Relaxed point defects in Zn2TaN3 (Cmc21)

Each is one defect in a periodic cell, named by the atoms that it adds and removes. Nearby atoms may have rearranged, and its site needn't be the most stable one. Unless it was free, the lattice is the bulk crystal's, which may come from another functional.

One interstitial Zn atom (N36Ta12Zn25), loosely relaxed in r2SCAN:
73
Lattice="-9.7975 0 0 -4.8988 8.5997 0 0 0 -10.7527" pbc="T T T"
Ta -9.87 3.792 -10.705
Zn -6.606 3.756 -10.725
Zn -8.133 6.597 -10.737
Zn -11.501 6.692 -10.73
Zn -2.183 2.363 -9.692
N -4.993 0.87 -8.794
N -8.323 0.968 -8.763
N -4.92 6.585 -8.824
N -6.438 3.822 -8.705
N -9.71 3.911 -8.692
N -11.402 6.715 -8.718
N -8.254 6.735 -8.731
N -3.324 3.702 -8.643
N -1.739 0.956 -8.309
Ta -9.876 1.938 -8.173
Zn -6.68 1.926 -8.068
Ta -4.864 4.714 -8.112
Ta -9.821 7.608 -8.092
Zn -13.053 7.684 -8.096
Zn -11.478 4.821 -8.049
Zn -8.059 4.854 -8.047
Zn -6.604 7.623 -8.037
Zn -3.505 1.815 -7.742
N -9.77 2.039 -6.12
N -4.891 4.831 -6.124
N -13.147 7.635 -6.076
N -9.799 7.714 -6.105
N -6.467 1.901 -6.047
N -11.395 4.811 -6.031
N -8.175 4.805 -6.034
N -6.477 7.616 -5.989
N -3.379 1.905 -5.799
Zn -8.131 0.939 -5.459
Ta -9.782 3.908 -5.498
Zn -1.641 0.936 -5.416
Zn -6.584 3.794 -5.379
Zn -11.512 6.69 -5.374
Ta -4.903 6.704 -5.449
Ta -4.969 0.949 -5.347
Zn -3.202 3.852 -5.344
Zn -8.124 6.669 -5.344
N -9.769 3.823 -3.529
N -4.898 6.627 -3.464
N -8.157 0.935 -3.438
N -4.923 0.867 -3.365
N -11.377 6.73 -3.35
N -1.547 0.946 -3.331
N -6.469 3.829 -3.348
N -3.318 3.855 -3.276
N -8.258 6.677 -3.318
Ta -9.703 1.925 -2.931
Zn -3.214 1.913 -2.815
Ta -4.921 4.774 -2.767
Zn -6.593 7.619 -2.772
Zn -6.59 1.935 -2.668
Zn -11.4 4.825 -2.748
Ta -9.806 7.601 -2.695
Zn -13.022 7.681 -2.694
Zn -8.121 4.781 -2.627
N -9.589 2.032 -1.014
N -4.936 4.847 -0.777
Zn -1.446 0.908 -0.675
N -3.313 1.873 -0.684
N -11.301 4.837 -0.696
N -13.158 7.621 -0.669
N -6.488 7.58 -0.694
N -9.8 7.702 -0.71
N -6.438 1.865 -0.65
N -8.232 4.678 -0.609
Zn -3.22 3.915 -0.488
Ta -4.92 6.702 -0.05
Zn -8.131 0.945 -0.027
Ta -4.898 0.953 -0.03
